Relaxed point defects in Sr12O16CsTl6Na (P3m1)

Each is one defect in a periodic cell, named by the atoms that it adds and removes. Nearby atoms may have rearranged, and its site needn't be the most stable one. Unless it was free, the lattice is the bulk crystal's, which may come from another functional.

O in place of one Na atom (Cs3Na2O49Sr36Tl18, charge -1), loosely relaxed in r2SCAN+rVV10:
108
Lattice="10.8481 6.2632 0 0 12.5263 0 0 0 15.5717" pbc="T T T"
Sr 5.423 9.4 0.004
O 0.009 2.083 1.467
O 3.616 2.093 1.487
O 1.825 5.233 1.47
O 5.416 5.227 1.47
O 9.054 5.239 1.467
O 3.616 8.345 1.47
O 0.011 8.356 1.487
O 7.238 8.357 1.49
O 1.803 11.507 1.468
O 5.445 11.493 1.468
O 9.03 11.494 1.469
O 7.241 14.603 1.471
Sr 0.005 4.183 2.91
Sr 7.238 4.179 2.921
Sr 3.62 10.448 2.92
Sr 1.823 1.063 2.995
Sr 3.617 4.17 2.992
Sr 1.801 7.315 2.994
Sr 5.438 7.317 2.989
Sr 9.04 7.327 2.992
Sr 0.002 10.432 2.984
Sr 7.242 10.432 2.994
Sr 5.414 13.585 2.988
Sr 9.061 13.583 2.988
O 1.745 3.178 4.376
O 5.497 3.179 4.371
O 0.002 6.194 4.374
O 7.241 6.192 4.369
O 3.631 6.275 4.398
O 1.88 9.443 4.369
O 5.361 9.443 4.369
O 9.112 9.441 4.376
O 0.006 12.517 4.393
O 3.623 12.452 4.374
O 7.227 12.541 4.391
O 8.977 15.708 4.377
Tl 0.008 2.144 5.847
Tl 1.767 5.201 5.848
Tl 5.47 5.202 5.838
Tl 9.005 5.205 5.835
Tl 3.619 8.408 5.841
Tl 1.854 11.466 5.84
Tl 5.388 11.466 5.833
Tl 9.09 11.466 5.846
Tl 7.233 14.67 5.84
Cs 3.626 2.095 6.482
Cs 0.003 8.357 6.491
Cs 7.234 8.36 6.479
Tl 9.045 7.245 9.63
Tl 7.217 10.486 9.622
Tl 1.819 1.146 9.689
Tl 3.604 4.15 9.686
Tl 1.775 7.314 9.692
Tl 5.408 7.313 9.697
Tl 0.015 10.452 9.702
Tl 9.137 13.542 9.683
Tl 5.44 13.582 9.703
Na 3.608 10.454 9.973
Na 7.236 16.683 9.975
O 9.917 9.937 10.654
O 7.203 6.237 11.127
O 10.835 6.294 11.14
O 5.383 9.381 11.136
O 1.81 9.467 11.136
O 3.668 12.518 11.138
O 7.254 12.507 11.139
O 5.482 15.627 11.141
O 9.057 15.707 11.136
O 2.047 3.055 11.194
O 3.614 6.264 11.153
O 0.048 6.516 11.201
O 8.749 9.215 11.282
Sr 1.756 5.194 12.446
Sr 0.033 2.17 12.45
Sr 9.114 11.475 12.464
Sr 5.403 5.192 12.575
Sr 9.031 5.263 12.582
Sr 3.567 8.345 12.574
Sr 7.118 8.285 12.646
Sr 0.013 8.447 12.603
Sr 1.818 11.538 12.575
Sr 5.462 11.459 12.578
Sr 3.693 14.581 12.599
Sr 7.284 14.602 12.574
O 0.006 4.184 14.036
O 1.823 1.064 14.066
O 3.628 4.172 14.072
O 1.802 7.319 14.08
O 5.385 7.294 14.088
O 9.022 7.318 14.072
O 3.62 10.448 14.067
O 7.23 10.42 14.073
O 0.003 10.499 14.094
O 5.475 13.554 14.085
O 9.066 13.579 14.064
O 7.238 16.7 14.072
Sr 1.811 3.149 15.529
Sr 0.007 6.262 15.539
Sr 9.052 9.403 15.524
Sr 0.003 0.036 15.552
Sr 3.599 6.255 15.556
Sr 7.229 6.266 15.57
Sr 1.809 9.413 15.56
Sr 3.632 12.538 15.56
Sr 7.259 12.522 15.551
Sr 5.432 15.652 15.566
Sr 9.051 15.663 15.57

O in place of one Na atom (Cs3Na2O49Sr36Tl18, charge -3), loosely relaxed in r2SCAN+rVV10:
108
Lattice="10.8481 6.2632 0 0 12.5263 0 0 0 15.5717" pbc="T T T"
Sr 7.194 6.27 0.007
Sr 1.78 9.426 0.007
Sr 7.203 12.541 0
O 3.597 2.101 1.501
O 1.787 5.233 1.482
O 5.375 5.231 1.497
O 9.035 5.244 1.492
O 3.596 8.347 1.491
O 7.203 8.366 1.515
O 10.827 8.365 1.481
O 1.776 11.521 1.495
O 5.424 11.501 1.485
O 9.003 11.508 1.479
O 7.218 14.605 1.481
O 10.821 14.632 1.517
Sr 7.209 4.182 2.916
Sr 3.597 10.456 2.919
Sr 10.829 10.45 2.905
Sr 1.801 1.079 2.974
Sr 3.583 4.165 2.976
Sr 1.779 7.329 2.988
Sr 5.405 7.324 2.99
Sr 9.008 7.326 2.985
Sr 7.223 10.436 2.988
Sr 5.387 13.594 2.991
Sr 9.036 13.584 2.992
Sr 10.825 16.712 2.989
O 1.717 3.184 4.386
O 5.468 3.179 4.368
O 7.206 6.192 4.359
O 3.597 6.264 4.39
O 10.839 6.283 4.387
O 9.092 9.431 4.366
O 1.856 9.455 4.361
O 5.348 9.461 4.365
O 3.598 12.467 4.366
O 7.192 12.549 4.404
O 10.843 12.465 4.365
O 8.946 15.693 4.363
Tl 1.739 5.209 5.849
Tl 5.442 5.2 5.833
Tl 8.982 5.211 5.832
Tl 3.595 8.41 5.833
Tl 1.83 11.482 5.831
Tl 5.366 11.467 5.84
Tl 9.068 11.468 5.847
Tl 7.22 14.673 5.838
Tl 10.821 8.415 5.851
Cs 3.618 2.088 6.523
Cs 7.18 8.341 6.481
Cs 10.831 14.664 6.484
Tl 8.152 10.181 9.548
Tl 9.743 12.855 9.538
Tl 8.894 6.815 9.57
Tl 2.14 7.653 9.592
Tl 3.691 4.129 9.673
Tl 5.48 7.372 9.747
Tl 5.65 13.445 9.718
Tl 1.891 13.521 9.668
Tl 10.815 16.615 9.748
Na 3.698 10.451 10.009
Na 7.251 16.614 10.005
O 10.015 10.89 10.688
O 8.72 8.521 11.02
O 2.039 3.002 11.095
O 3.644 6.225 11.145
O 0.575 6.938 11.053
O 0.052 12.523 11.137
O 3.672 12.51 11.141
O 5.464 15.616 11.145
O 7.089 6.087 11.188
O 1.883 9.592 11.195
O 5.28 9.26 11.261
O 7.162 12.57 11.292
O 9.084 15.855 11.261
Sr 1.618 5.186 12.232
Sr 10.764 8.556 12.187
Sr 5.41 11.408 12.536
Sr 7.292 14.669 12.537
Sr 5.345 5.167 12.587
Sr 9.026 5.36 12.599
Sr 3.495 8.3 12.606
Sr 7.069 8.257 12.618
Sr 1.813 11.579 12.583
Sr 3.681 14.575 12.562
Sr 10.846 14.802 12.62
Sr 8.927 11.564 12.651
O 10.794 10.472 14.02
O 1.832 1.076 14.094
O 3.591 4.145 14.092
O 7.218 4.199 14.137
O 3.589 10.441 14.139
O 7.208 10.41 14.085
O 5.443 13.564 14.124
O 9.05 13.616 14.097
O 10.847 16.801 14.148
O 1.746 7.349 14.155
O 5.342 7.262 14.15
O 8.969 7.345 14.153
Sr 5.396 3.134 15.549
Sr 1.766 3.153 15.454
Sr 3.546 6.242 15.538
Sr 10.833 6.341 15.532
Sr 9.024 9.395 15.524
Sr 10.843 12.545 15.526
Sr 3.604 12.552 15.548
Sr 5.391 9.393 15.558
Sr 9.029 15.696 15.56

O in place of one Na atom (Cs3Na2O49Sr36Tl18, charge -2, atomic moments summing to 0.8 μB), loosely relaxed in r2SCAN+rVV10:
108
Lattice="10.8481 6.2632 0 0 12.5263 0 0 0 15.5717" pbc="T T T"
Sr 0.01 0.016 0.006
Sr 3.604 6.248 0.006
Sr 7.246 6.266 0.001
Sr 1.813 9.395 0.011
O 0.01 2.083 1.474
O 3.618 2.088 1.499
O 1.823 5.217 1.48
O 5.42 5.221 1.487
O 0.003 8.345 1.496
O 3.626 8.33 1.492
O 7.245 8.352 1.501
O 1.809 11.494 1.491
O 5.452 11.484 1.471
O 9.039 11.484 1.474
O 7.25 14.592 1.471
O 9.066 17.753 1.493
Sr 0.007 4.175 2.919
Sr 3.63 10.436 2.926
Sr 7.24 16.694 2.922
Sr 1.823 1.059 2.999
Sr 3.622 4.156 2.999
Sr 1.794 7.306 2.995
Sr 5.451 7.316 2.999
Sr 9.043 7.324 2.994
Sr 0.013 10.415 2.999
Sr 7.247 10.426 2.99
Sr 5.422 13.577 2.978
Sr 9.066 13.566 2.99
O 1.749 3.174 4.388
O 0.014 6.184 4.387
O 7.246 6.179 4.374
O 3.636 6.267 4.397
O 1.89 9.431 4.38
O 5.37 9.434 4.391
O 9.117 9.43 4.384
O 0.009 12.51 4.398
O 3.617 12.455 4.366
O 7.222 12.542 4.381
O 5.5 15.693 4.378
O 8.981 15.688 4.379
Tl 5.473 5.194 5.838
Tl 1.862 11.465 5.838
Tl 5.396 11.472 5.836
Tl 7.242 14.651 5.838
Tl 9.017 17.717 5.845
Tl 0.007 2.141 5.867
Tl 1.768 5.194 5.865
Tl 3.629 8.395 5.851
Tl 9.086 11.457 5.87
Cs 7.248 8.325 6.495
Cs 0.024 8.355 6.499
Cs 3.624 14.617 6.513
Tl 7.115 10.53 9.445
O 9.327 11.031 9.607
Tl 9.231 13.324 9.604
Tl 1.812 1.098 9.707
Tl 3.569 4.148 9.716
Tl 1.788 7.3 9.733
Tl 5.412 7.335 9.745
Tl 9.036 7.419 9.704
Tl 5.468 13.586 9.714
Tl 10.823 16.704 9.729
Na 3.658 10.409 10.012
Na 7.261 16.706 9.995
O 3.662 12.516 11.142
O 7.177 12.561 11.143
O 1.967 3.044 11.222
O 3.614 6.239 11.193
O 7.191 6.241 11.163
O 8.929 9.153 11.243
O 1.813 9.445 11.166
O 0.035 12.529 11.18
O 5.463 15.647 11.158
O 9.072 15.76 11.183
O 0.137 6.496 11.26
O 5.323 9.292 11.265
Sr 9.127 11.386 12.256
Sr 0.037 2.105 12.518
Sr 1.788 5.187 12.526
Sr 5.419 5.196 12.59
Sr 9.038 5.271 12.592
Sr 3.563 8.322 12.625
Sr 7.167 8.311 12.599
Sr 5.46 11.433 12.562
Sr 1.846 11.503 12.588
Sr 3.689 14.576 12.599
Sr 7.303 14.603 12.553
Sr 10.844 14.699 12.61
O 0.007 4.159 14.031
O 3.636 4.159 14.098
O 7.236 4.179 14.096
O 1.8 7.307 14.129
O 5.401 7.269 14.129
O 9.051 7.306 14.111
O 3.62 10.437 14.112
O 7.231 10.418 14.064
O 0.023 10.488 14.117
O 1.833 13.566 14.096
O 5.464 13.55 14.095
O 9.057 13.596 14.076
Sr 1.82 3.13 15.54
Sr 9.043 9.408 15.505
Sr 7.274 12.505 15.517
Sr 10.837 12.51 15.501
Sr 5.436 9.382 15.564
Sr 3.637 12.528 15.564
Sr 5.439 15.641 15.565
Sr 9.05 15.667 15.557

O in place of one Sr atom (Cs3Na3O49Sr35Tl18, charge -2), loosely relaxed in r2SCAN+rVV10:
108
Lattice="10.8481 6.2632 0 0 12.5263 0 0 0 15.5717" pbc="T T T"
Sr 0.034 0.041 0.031
Sr 3.599 6.218 0.025
Sr 7.255 6.223 0.013
Sr 1.847 9.413 0.016
Sr 8.991 9.417 0.01
Sr 10.821 12.573 0.01
Sr 3.666 12.599 0.115
Sr 7.192 12.597 0.123
Sr 5.423 15.602 0.111
O 5.447 11.08 1.196
O 7.421 14.75 1.341
O 3.451 2.235 1.383
O 1.786 5.265 1.445
O 3.626 8.318 1.44
O 10.819 8.371 1.446
O 5.413 5.23 1.467
O 9.087 5.261 1.459
O 7.23 8.327 1.459
O 0.028 8.381 1.479
O 1.827 11.517 1.472
O 9.001 11.516 1.472
O 5.426 12.31 2.033
Sr 0.006 4.194 2.929
Sr 3.676 4.093 3.04
Sr 1.799 7.331 2.988
Sr 5.446 7.341 3.002
Sr 9.033 7.347 2.991
Sr 0.009 10.443 3.015
Sr 7.189 10.55 3.045
Sr 3.659 10.557 2.976
Sr 1.961 13.6 3.043
Sr 8.954 13.616 3.019
Sr 7.198 16.656 2.958
O 1.89 9.431 4.349
O 1.741 3.193 4.387
O 0.018 6.208 4.371
O 7.257 6.228 4.358
O 3.617 6.297 4.392
O 10.845 6.294 4.392
O 5.359 9.474 4.372
O 9.1 9.46 4.366
O 8.974 15.725 4.392
O 5.502 3.427 4.598
O 3.374 12.343 4.652
O 7.46 12.454 4.652
Tl 0.004 2.135 5.825
Tl 1.788 5.233 5.831
Tl 8.969 5.228 5.834
Tl 3.602 8.451 5.824
Tl 5.371 11.57 5.844
Tl 5.475 5.318 5.916
Tl 1.745 11.425 5.945
Tl 9.161 11.447 5.913
Tl 7.174 14.664 5.856
Cs 3.634 2.112 6.466
Cs 7.228 8.43 6.468
Cs 10.807 14.617 6.47
Tl 1.817 1.053 9.688
Tl 3.612 4.172 9.687
Tl 1.803 7.304 9.671
Tl 5.419 7.305 9.668
Tl 9.052 7.312 9.667
Tl 7.212 10.465 9.693
Tl 5.422 13.572 9.697
Tl 9.017 13.584 9.691
Tl 10.846 16.712 9.684
Na 10.841 10.447 9.947
Na 3.62 10.448 9.955
Na 7.234 16.698 9.956
O 1.811 3.133 11.133
O 3.608 6.255 11.141
O 7.242 6.261 11.094
O 1.808 9.395 11.105
O 5.422 9.405 11.129
O 9.04 9.399 11.106
O 3.624 12.536 11.125
O 10.843 12.539 11.108
O 5.423 15.646 11.118
O 9.03 15.655 11.142
O 0.009 0.018 11.151
O 7.219 12.54 11.167
Sr 7.243 8.341 12.538
Sr 3.625 2.092 12.605
Sr 1.789 5.227 12.584
Sr 5.429 5.19 12.592
Sr 9.048 5.227 12.581
Sr 3.606 8.346 12.559
Sr 0.004 8.359 12.569
Sr 10.843 8.368 12.592
Sr 1.833 11.494 12.605
Sr 5.417 11.483 12.628
Sr 9.029 11.492 12.605
Sr 7.223 14.626 12.627
O 1.819 1.051 14.048
O 3.606 4.189 14.025
O 7.245 4.194 14.036
O 5.425 7.247 13.997
O 1.807 7.316 14.046
O 9.04 7.314 14.047
O 3.617 10.415 14.035
O 7.23 10.418 14.018
O 0.04 10.468 14.022
O 10.814 10.468 14.038
O 9.034 13.575 14.045
O 5.423 13.566 14.09
Sr 5.431 9.22 15.458
Sr 1.77 3.165 15.563
Sr 9.104 15.702 15.553

O in place of one Sr atom (Cs3Na3O49Sr35Tl18, charge -4), relaxed in r2SCAN+rVV10:
108
Lattice="10.8481 6.2632 0 0 12.5263 0 0 0 15.5717" pbc="T T T"
Sr 5.45 9.388 0.018
Sr 1.882 9.451 0.003
Sr 8.987 9.454 0.048
Sr 3.681 12.585 0.073
Sr 7.2 12.571 0.106
Sr 5.431 15.608 0.075
O 3.465 2.175 1.331
O 5.439 11.37 1.328
O 7.421 14.702 1.309
O 5.411 5.212 1.389
O 1.795 5.264 1.367
O 9.085 5.274 1.366
O 3.647 8.342 1.388
O 7.228 8.315 1.403
O 0.084 8.401 1.391
O 10.818 8.383 1.419
O 1.847 11.555 1.423
O 9.05 11.576 1.435
Sr 9.152 13.714 2.934
Sr 1.857 1.076 3.032
Sr 3.637 4.094 2.98
Sr 1.881 7.347 2.95
Sr 5.444 7.362 2.992
Sr 8.969 7.371 2.979
Sr 0.063 10.503 2.957
Sr 10.814 10.489 2.958
Sr 7.169 16.608 2.966
Sr 3.723 10.71 3.106
Sr 7.079 10.829 3.333
O 9.082 15.815 4.238
O 1.728 3.144 4.331
O 7.222 6.206 4.297
O 3.662 6.258 4.306
O 10.7 6.293 4.324
O 1.849 9.382 4.316
O 0.361 6.128 4.418
O 9.141 9.397 4.441
O 5.399 3.452 4.491
O 5.24 9.339 4.47
O 5.623 12.393 4.519
O 8.347 12.425 4.699
O 2.893 12.263 4.824
Tl 6.881 13.909 5.732
Tl 0.027 1.982 5.82
Tl 1.951 5.188 5.828
Tl 3.461 8.317 5.826
Tl 8.861 17.619 5.766
Tl 5.476 5.219 5.873
Tl 1.367 11.269 6.03
Tl 9.503 11.211 6.085
Tl 4.764 11.308 6.186
Cs 3.622 14.583 6.348
Cs 7.167 8.376 6.435
Cs 10.557 14.468 6.353
Tl 1.82 1.071 9.646
Tl 3.625 4.193 9.633
Tl 1.803 7.346 9.615
Tl 5.425 7.334 9.648
Tl 9.047 7.342 9.639
Tl 5.423 13.597 9.646
Tl 10.842 16.721 9.615
Tl 7.226 10.482 9.65
Tl 9.017 13.6 9.671
Na 7.233 4.18 9.912
Na 3.66 10.48 9.851
Na 10.833 10.487 9.856
O 0.008 0.044 11.107
O 5.433 3.148 11.096
O 1.804 3.161 11.078
O 3.621 6.292 11.105
O 7.245 6.286 11.079
O 1.83 9.424 11.056
O 5.442 9.435 11.099
O 9.044 9.424 11.074
O 3.634 12.559 11.092
O 7.227 12.555 11.135
O 10.845 12.558 11.079
O 9.023 15.673 11.115
Sr 1.806 5.249 12.54
Sr 9.05 5.249 12.549
Sr 0.019 8.388 12.529
Sr 7.241 8.378 12.55
Sr 3.619 2.116 12.561
Sr 5.437 5.224 12.564
Sr 3.631 8.389 12.551
Sr 10.844 8.397 12.557
Sr 1.838 11.518 12.552
Sr 5.429 11.507 12.597
Sr 9.036 11.515 12.573
Sr 7.237 14.639 12.597
O 1.803 1.076 13.977
O 3.617 4.204 13.983
O 7.246 4.205 13.993
O 1.823 7.342 13.986
O 5.432 7.305 13.968
O 9.048 7.343 14.002
O 0.045 10.489 13.973
O 3.621 10.466 13.991
O 7.252 10.462 14.001
O 10.826 10.488 13.989
O 5.426 13.601 14.024
O 9.071 13.603 13.981
Sr 1.768 3.177 15.539
Sr 0.006 6.317 15.535
Sr 9.105 15.722 15.519
Sr 0.025 0.064 15.56
Sr 3.631 6.265 15.552
Sr 7.24 6.259 15.564

O in place of one Sr atom (Cs3Na3O49Sr35Tl18, charge -1, atomic moments summing to 0.8 μB), loosely relaxed in r2SCAN+rVV10:
108
Lattice="10.8481 6.2632 0 0 12.5263 0 0 0 15.5717" pbc="T T T"
Sr 0.029 0.037 0.016
Sr 3.601 6.225 0.026
Sr 7.254 6.232 0.005
Sr 1.84 9.414 0.004
Sr 8.996 9.416 0.01
Sr 10.82 12.571 0.005
Sr 3.669 12.606 0.096
Sr 7.192 12.6 0.102
Sr 5.422 15.607 0.103
O 5.441 11.089 1.218
O 7.425 14.744 1.339
O 3.444 2.247 1.379
O 5.416 5.24 1.472
O 1.786 5.281 1.462
O 9.077 5.261 1.457
O 3.62 8.34 1.469
O 7.238 8.329 1.482
O 0.025 8.375 1.483
O 10.837 8.362 1.458
O 1.83 11.518 1.478
O 8.992 11.517 1.474
O 5.399 12.289 2.074
Sr 10.844 10.47 2.926
Sr 7.181 16.649 2.949
Sr 10.812 16.693 2.946
Sr 3.672 4.116 3.034
Sr 1.79 7.333 2.995
Sr 5.451 7.331 3.01
Sr 9.044 7.341 2.99
Sr 3.663 10.528 2.951
Sr 7.196 10.532 3.043
Sr 1.943 13.636 2.978
Sr 8.943 13.603 3.017
O 1.738 3.193 4.379
O 0.016 6.215 4.374
O 7.282 6.216 4.367
O 3.611 6.327 4.414
O 9.109 9.448 4.369
O 1.845 9.486 4.387
O 5.351 9.471 4.396
O 0.027 12.519 4.394
O 8.968 15.724 4.381
O 5.49 3.435 4.603
O 3.341 12.342 4.676
O 7.462 12.428 4.675
Tl 1.661 11.42 5.729
Tl 0.012 2.175 5.827
Tl 1.785 5.237 5.838
Tl 8.944 5.19 5.822
Tl 5.477 5.322 5.931
Tl 3.624 8.434 5.853
Tl 9.185 11.433 5.923
Tl 5.439 11.539 5.879
Tl 7.171 14.673 5.859
Cs 3.631 2.124 6.476
Cs 7.263 8.402 6.484
Cs 10.782 14.591 6.482
Tl 3.623 4.175 9.691
Tl 1.8 7.298 9.67
Tl 5.422 7.31 9.672
Tl 9.058 7.309 9.675
Tl 0.02 10.445 9.694
Tl 7.212 10.46 9.692
Tl 1.824 13.571 9.699
Tl 5.427 13.577 9.699
Tl 9.026 13.575 9.691
Na 10.837 10.444 9.948
Na 3.624 10.446 9.971
Na 7.235 16.698 9.961
O 1.809 3.122 11.12
O 3.607 6.258 11.143
O 7.247 6.267 11.093
O 1.806 9.398 11.109
O 5.428 9.406 11.136
O 9.036 9.393 11.107
O 3.623 12.542 11.128
O 10.846 12.536 11.114
O 5.425 15.648 11.125
O 9.056 15.669 11.124
O 0.015 0.009 11.153
O 7.222 12.539 11.164
Sr 7.243 8.34 12.54
Sr 3.621 2.097 12.601
Sr 1.794 5.223 12.583
Sr 5.433 5.201 12.59
Sr 9.047 5.228 12.58
Sr 3.608 8.347 12.559
Sr 0.008 8.358 12.564
Sr 10.847 8.368 12.587
Sr 1.84 11.495 12.608
Sr 5.42 11.486 12.628
Sr 9.027 11.491 12.6
Sr 7.233 14.629 12.615
O 3.614 4.194 14.03
O 7.243 4.194 14.038
O 5.424 7.258 14.011
O 9.046 7.317 14.049
O 3.622 10.417 14.05
O 7.231 10.418 14.033
O 0.043 10.468 14.024
O 10.811 10.467 14.04
O 9.036 13.574 14.044
O 1.818 1.053 14.057
O 1.808 7.317 14.051
O 5.425 13.577 14.083
Sr 1.773 3.183 15.544
Sr 5.437 9.232 15.465
Sr 9.096 15.698 15.532

O in place of one Sr atom (Cs3Na3O49Sr35Tl18, charge -3, atomic moments summing to 0.9 μB), loosely relaxed in r2SCAN+rVV10:
108
Lattice="10.8481 6.2632 0 0 12.5263 0 0 0 15.5717" pbc="T T T"
Sr 8.982 9.433 0.028
Sr 3.666 12.571 0.067
Sr 7.187 12.567 0.096
Sr 5.421 15.61 0.071
O 3.463 2.175 1.34
O 5.425 11.332 1.311
O 7.408 14.704 1.307
O 1.786 5.25 1.396
O 5.41 5.222 1.414
O 9.065 5.257 1.402
O 3.624 8.346 1.417
O 7.223 8.331 1.44
O 0.042 8.375 1.425
O 10.822 8.371 1.418
O 1.817 11.524 1.429
O 9.019 11.537 1.453
Sr 10.824 10.456 2.942
Sr 7.17 16.625 2.947
Sr 3.66 4.086 2.992
Sr 1.834 7.32 2.956
Sr 5.446 7.344 2.99
Sr 9 7.355 2.978
Sr 0.015 10.463 2.961
Sr 3.659 10.568 2.985
Sr 1.898 13.581 3.019
Sr 9.066 13.648 2.964
Sr 7.108 10.728 3.187
O 1.742 3.151 4.338
O 7.242 6.215 4.314
O 3.634 6.276 4.327
O 10.777 6.269 4.336
O 1.833 9.383 4.319
O 9.007 15.75 4.297
O 0.2 6.149 4.397
O 5.295 9.405 4.409
O 9.143 9.394 4.413
O 5.869 12.674 4.374
O 5.438 3.465 4.54
O 3.164 12.265 4.692
O 8.06 12.403 4.734
Tl 0.03 2.029 5.816
Tl 1.89 5.191 5.811
Tl 3.514 8.366 5.812
Tl 7.027 14.378 5.77
Tl 8.893 17.657 5.785
Tl 5.469 5.286 5.887
Tl 1.54 11.334 5.948
Tl 9.432 11.249 6.045
Tl 5.002 11.363 6.033
Cs 7.207 8.409 6.445
Cs 10.668 14.517 6.403
Cs 3.63 14.581 6.361
Tl 3.617 4.183 9.647
Tl 1.802 7.334 9.639
Tl 9.041 7.334 9.647
Tl 10.845 16.717 9.639
Tl 1.812 1.07 9.658
Tl 5.421 7.325 9.657
Tl 7.223 10.47 9.662
Tl 5.419 13.592 9.66
Tl 9.019 13.591 9.674
Na 7.227 4.18 9.916
Na 3.651 10.47 9.898
Na 10.821 10.466 9.888
O 0 0.031 11.112
O 5.425 3.142 11.099
O 1.798 3.156 11.092
O 3.608 6.276 11.112
O 7.239 6.277 11.082
O 1.824 9.417 11.072
O 5.428 9.423 11.108
O 9.037 9.41 11.09
O 10.843 12.545 11.082
O 3.628 12.551 11.096
O 7.219 12.552 11.139
O 9.022 15.674 11.11
Sr 0.006 8.374 12.526
Sr 7.23 8.365 12.548
Sr 3.613 2.107 12.567
Sr 1.798 5.243 12.555
Sr 5.426 5.219 12.568
Sr 9.045 5.243 12.556
Sr 3.622 8.366 12.554
Sr 10.839 8.379 12.563
Sr 1.824 11.514 12.562
Sr 5.422 11.499 12.599
Sr 9.027 11.507 12.576
Sr 7.229 14.634 12.596
O 1.797 1.065 13.994
O 3.611 4.199 13.993
O 7.237 4.203 14.003
O 1.806 7.335 14.008
O 5.422 7.29 13.986
O 9.038 7.333 14.014
O 3.606 10.447 13.998
O 0.036 10.472 13.981
O 7.242 10.451 14.004
O 10.816 10.474 14.002
O 5.42 13.591 14.036
O 9.059 13.592 13.992
Sr 1.773 3.167 15.533
Sr 10.831 12.564 15.545
Sr 9.09 15.707 15.519
Sr 0.014 0.043 15.566
Sr 3.614 6.25 15.565
Sr 7.238 6.26 15.562
Sr 1.843 9.43 15.565
Sr 5.44 9.366 15.555

O in place of one Tl atom (Cs3Na3O49Sr36Tl17, charge +1), relaxed in r2SCAN+rVV10:
108
Lattice="10.8481 6.2632 0 0 12.5263 0 0 0 15.5717" pbc="T T T"
Sr 1.846 3.109 0.05
Sr 0.01 6.261 0.028
Sr 3.653 6.256 0.032
Sr 9.045 9.387 0.026
Sr 0.029 12.498 0.033
Sr 3.65 12.491 0.013
Sr 5.475 15.641 0.012
O 5.471 11.471 1.449
O 0.025 2.046 1.473
O 1.858 5.217 1.474
O 5.449 5.207 1.456
O 0.032 8.337 1.476
O 3.638 8.321 1.454
O 7.262 8.33 1.479
O 1.83 11.464 1.459
O 9.05 11.475 1.459
O 3.661 14.588 1.49
O 7.266 14.578 1.452
O 9.077 17.739 1.451
Sr 0.037 4.153 2.947
Sr 3.656 10.407 2.925
Sr 7.278 16.684 2.925
Sr 3.661 4.134 3.033
Sr 1.827 7.29 3.028
Sr 5.479 7.301 3.002
Sr 9.065 7.296 3.029
Sr 0.031 10.393 3.003
Sr 7.263 10.406 3
Sr 1.864 13.551 3.031
Sr 5.448 13.556 3.015
Sr 9.085 13.557 3.001
O 1.783 3.145 4.411
O 0.029 6.161 4.381
O 3.675 6.244 4.413
O 7.264 6.157 4.391
O 1.916 9.419 4.39
O 5.394 9.408 4.378
O 9.141 9.42 4.38
O 3.651 12.402 4.386
O 0.047 12.484 4.414
O 7.271 12.504 4.406
O 5.549 15.689 4.387
O 9.013 15.676 4.377
Tl 5.518 5.166 5.85
Tl 5.435 11.407 5.846
Tl 9.131 11.43 5.847
Tl 7.306 14.647 5.846
Tl 0.076 2.11 5.891
Tl 1.827 5.139 5.893
Tl 3.663 8.363 5.855
Tl 1.905 11.424 5.851
Tl 9.055 17.699 5.855
Cs 0.04 8.309 6.477
Cs 7.288 8.335 6.477
Cs 3.784 14.516 6.556
O 2.177 2.917 8.71
Tl 5.475 7.324 9.637
Tl 0.01 10.385 9.638
Tl 1.733 7.253 9.665
Tl 9.048 7.401 9.664
Tl 7.262 10.53 9.658
Tl 8.98 13.497 9.658
Na 0.128 4.101 9.885
Na 7.222 4.22 9.895
Na 3.573 10.426 9.895
Tl 1.856 1.215 10.044
Tl 3.492 4.044 10.044
O 0.143 0.141 11.012
O 5.29 3.331 11.009
O 3.566 6.067 11.011
O 3.374 12.543 11.009
O 0.074 6.223 11.124
O 7.254 6.295 11.104
O 1.792 9.359 11.104
O 5.397 9.376 11.086
O 9.113 9.351 11.123
O 9.042 15.689 11.086
O 7.385 12.44 11.17
O 1.849 3.107 11.416
Sr 7.245 8.373 12.541
Sr 5.458 11.496 12.465
Sr 7.236 14.579 12.47
Sr 10.836 14.594 12.54
Sr 9.04 5.222 12.552
Sr 5.472 5.251 12.625
Sr 3.612 8.349 12.554
Sr 1.804 11.423 12.626
Sr 9.1 11.446 12.576
Sr 1.789 5.227 12.714
Sr 10.83 8.364 12.714
Sr 3.689 14.572 12.697
O 5.424 7.315 14.019
O 3.645 10.422 13.99
O 7.228 10.433 14.014
O 5.469 13.541 14.011
O 9.046 13.575 14.012
O 7.261 16.688 13.99
O 10.841 16.697 14.021
O 0.026 4.16 14.129
O 3.669 4.156 14.075
O 1.828 7.315 14.054
O 9.044 7.284 14.054
O 1.85 13.535 14.072
Sr 5.451 9.382 15.542
Sr 7.258 12.514 15.543
Sr 9.06 15.637 15.539
Sr 7.26 6.265 15.569
Sr 1.824 9.369 15.568
